Relaxed surfaces of BaNiO3 (P63cm)

Miller indices refer to the conventional cell with roughly a = 9.6 Å, c = 4.7 Å. A slab's termination, or an adsorbate's site, needn't be the most stable one. Unless it was free, the lattice is the bulk crystal's, which may come from another functional.

A (11-20) slab (18 Ba, 18 Ni and 54 O atoms), relaxed in LDA:
90
Lattice="4.7584 0 0 0 16.5518 0 0 0 28.5464" pbc="T T F"
Ba 3.591 0 8.094
O 3.36 2.76 8.071
Ba 3.618 5.518 8.088
O 3.905 8.276 8.076
Ba 3.618 11.033 8.088
O 3.36 13.792 8.071
O 0.971 1.511 8.78
O 0.969 4.009 8.78
O 1.539 7.027 8.787
O 1.539 9.525 8.787
O 0.969 12.543 8.78
O 0.971 15.041 8.78
Ni 2.159 2.761 9.452
Ni 4.55 2.76 9.462
Ni 0.349 8.276 9.458
Ni 2.717 8.276 9.47
Ni 2.159 13.791 9.452
Ni 4.55 13.792 9.462
O 3.35 1.526 10.177
O 3.35 3.996 10.175
O 3.918 7.041 10.18
O 3.918 9.511 10.18
O 3.35 12.555 10.175
O 3.35 15.026 10.177
O 0.977 2.759 10.898
O 1.531 8.276 10.904
O 0.977 13.793 10.898
Ba 1.233 0 11.114
Ba 1.222 5.512 11.122
Ba 1.222 11.04 11.122
Ba 3.609 2.762 12.657
Ba 3.602 8.276 12.666
Ba 3.609 13.79 12.657
O 3.931 0 12.856
O 3.345 5.517 12.855
O 3.345 11.035 12.855
O 1.555 1.228 13.572
O 0.963 4.287 13.574
O 0.963 6.745 13.572
O 0.963 9.807 13.572
O 0.963 12.265 13.574
O 1.555 15.324 13.572
Ni 0.361 0 14.273
Ni 2.74 0 14.274
Ni 2.157 5.516 14.273
Ni 4.536 5.516 14.274
Ni 2.157 11.036 14.273
Ni 4.536 11.036 14.274
O 3.935 1.228 14.974
O 3.342 4.287 14.973
O 3.342 6.745 14.975
O 3.342 9.807 14.975
O 3.342 12.265 14.973
O 3.935 15.324 14.974
O 1.552 0 15.691
O 0.966 5.517 15.691
O 0.966 11.035 15.691
Ba 1.23 2.762 15.89
Ba 1.223 8.276 15.881
Ba 1.23 13.79 15.89
Ba 3.613 0 17.432
Ba 3.601 5.512 17.424
Ba 3.601 11.04 17.424
O 3.356 2.759 17.648
O 3.91 8.276 17.643
O 3.356 13.793 17.648
O 0.971 1.526 18.369
O 0.971 3.996 18.371
O 1.539 7.041 18.366
O 1.539 9.511 18.366
O 0.971 12.555 18.371
O 0.971 15.026 18.369
Ni 2.171 2.76 19.084
Ni 4.538 2.761 19.094
Ni 0.338 8.276 19.077
Ni 2.728 8.276 19.089
Ni 2.171 13.792 19.084
Ni 4.538 13.791 19.094
O 3.35 1.511 19.767
O 3.348 4.009 19.766
O 3.918 7.027 19.759
O 3.918 9.525 19.759
O 3.348 12.543 19.766
O 3.35 15.041 19.767
Ba 1.212 0 20.452
O 0.981 2.76 20.476
Ba 1.239 5.518 20.459
O 1.526 8.276 20.471
Ba 1.239 11.033 20.459
O 0.981 13.792 20.476

A (21-30) slab (24 Ba, 24 Ni and 72 O atoms), relaxed in LDA with the first 56 atoms held:
120
Lattice="4.7584 0 0 0 25.2833 0 0 0 30.0493" pbc="T T F"
O 3.934 7.96 12.302
Ni 2.157 3.612 12.418
Ni 4.536 3.612 12.418
Ba 1.227 12.044 12.42
Ba 3.606 20.471 12.415
O 0.964 24.547 12.533
O 1.555 9.297 12.765
O 3.343 4.95 12.881
O 0.964 22.139 12.998
O 3.934 17.792 13.114
O 3.343 2.542 13.346
Ba 1.227 6.618 13.464
Ba 3.606 15.045 13.459
Ni 2.157 23.477 13.461
Ni 4.536 23.477 13.461
O 1.555 19.129 13.577
O 0.964 3.878 13.809
O 3.343 24.815 13.925
O 1.555 16.722 14.04
O 3.343 12.373 14.156
O 3.343 22.406 14.387
Ba 1.227 1.203 14.499
Ba 3.606 9.633 14.508
Ni 0.362 18.059 14.504
Ni 2.741 18.059 14.504
O 0.964 13.713 14.62
O 0.964 23.746 14.851
O 3.934 19.397 14.967
O 0.964 11.304 15.082
O 3.343 6.957 15.198
O 3.934 16.99 15.43
Ba 3.606 4.218 15.543
Ni 2.157 12.642 15.546
Ni 4.536 12.642 15.546
Ba 1.227 21.074 15.548
O 0.964 8.293 15.661
O 1.555 18.327 15.893
O 3.343 13.98 16.009
O 0.964 5.885 16.126
O 3.934 1.538 16.242
O 3.343 11.572 16.474
Ni 2.157 7.224 16.589
Ni 4.536 7.224 16.589
Ba 1.227 15.648 16.592
Ba 3.606 24.075 16.587
O 1.555 2.876 16.705
O 0.964 12.908 16.937
O 3.343 8.561 17.053
O 1.555 0.469 17.168
O 3.343 21.403 17.284
O 3.343 6.153 17.515
Ni 0.362 1.806 17.632
Ni 2.741 1.806 17.632
Ba 1.227 10.233 17.627
Ba 3.606 18.662 17.636
O 0.964 22.742 17.748
O 3.538 19.465 8.026
Ba 3.635 16.874 8.456
O 1.157 20.808 8.453
O 3.376 14.131 8.948
O 1.153 18.424 8.915
Ni 2.349 19.771 9.334
Ni 4.722 19.78 9.338
Ba 3.598 11.491 9.442
O 0.986 15.484 9.414
O 3.536 21.165 9.821
O 0.986 13.031 9.868
O 3.924 8.742 9.988
Ni 2.175 14.393 10.304
Ni 4.566 14.394 10.314
O 3.536 18.693 10.318
Ba 1.253 22.488 10.31
O 1.557 10.092 10.441
Ba 3.663 6.106 10.508
O 3.364 15.728 10.785
O 1.158 20.083 10.795
O 1.554 7.642 10.93
O 3.349 3.355 11.051
Ni 0.368 9.017 11.344
O 3.367 13.31 11.251
Ni 2.734 9.018 11.354
Ba 1.254 17.437 11.412
O 0.961 4.693 11.514
Ba 3.579 0.73 11.597
O 0.993 14.667 11.723
O 3.933 10.358 11.801
O 0.967 2.244 11.977
O 3.339 23.25 12.044
O 0.96 7.451 18.005
O 3.931 3.174 18.07
O 0.963 20.344 18.245
O 3.36 16.034 18.327
O 3.936 0.724 18.534
Ba 1.289 4.685 18.462
Ba 3.603 13.27 18.631
Ni 2.163 21.682 18.698
Ni 4.528 21.685 18.706
O 0.978 17.386 18.797
O 1.548 2.062 19
O 3.342 23.059 19.123
O 3.808 10.621 19.254
O 0.975 14.97 19.266
Ba 1.205 24.594 19.543
O 3.34 20.609 19.612
Ba 3.689 8.214 19.746
O 1.428 12.012 19.73
Ni 2.176 16.305 19.736
Ni 4.543 16.306 19.746
O 0.971 21.958 20.062
O 1.43 9.54 20.223
O 3.356 17.667 20.183
O 3.353 15.215 20.637
Ba 1.201 19.212 20.598
Ni 0.241 10.923 20.708
Ni 2.613 10.935 20.713
O 3.813 12.28 21.13
O 0.986 16.57 21.102
O 3.804 9.897 21.595
Ba 1.232 13.831 21.599
O 1.425 11.241 22.021
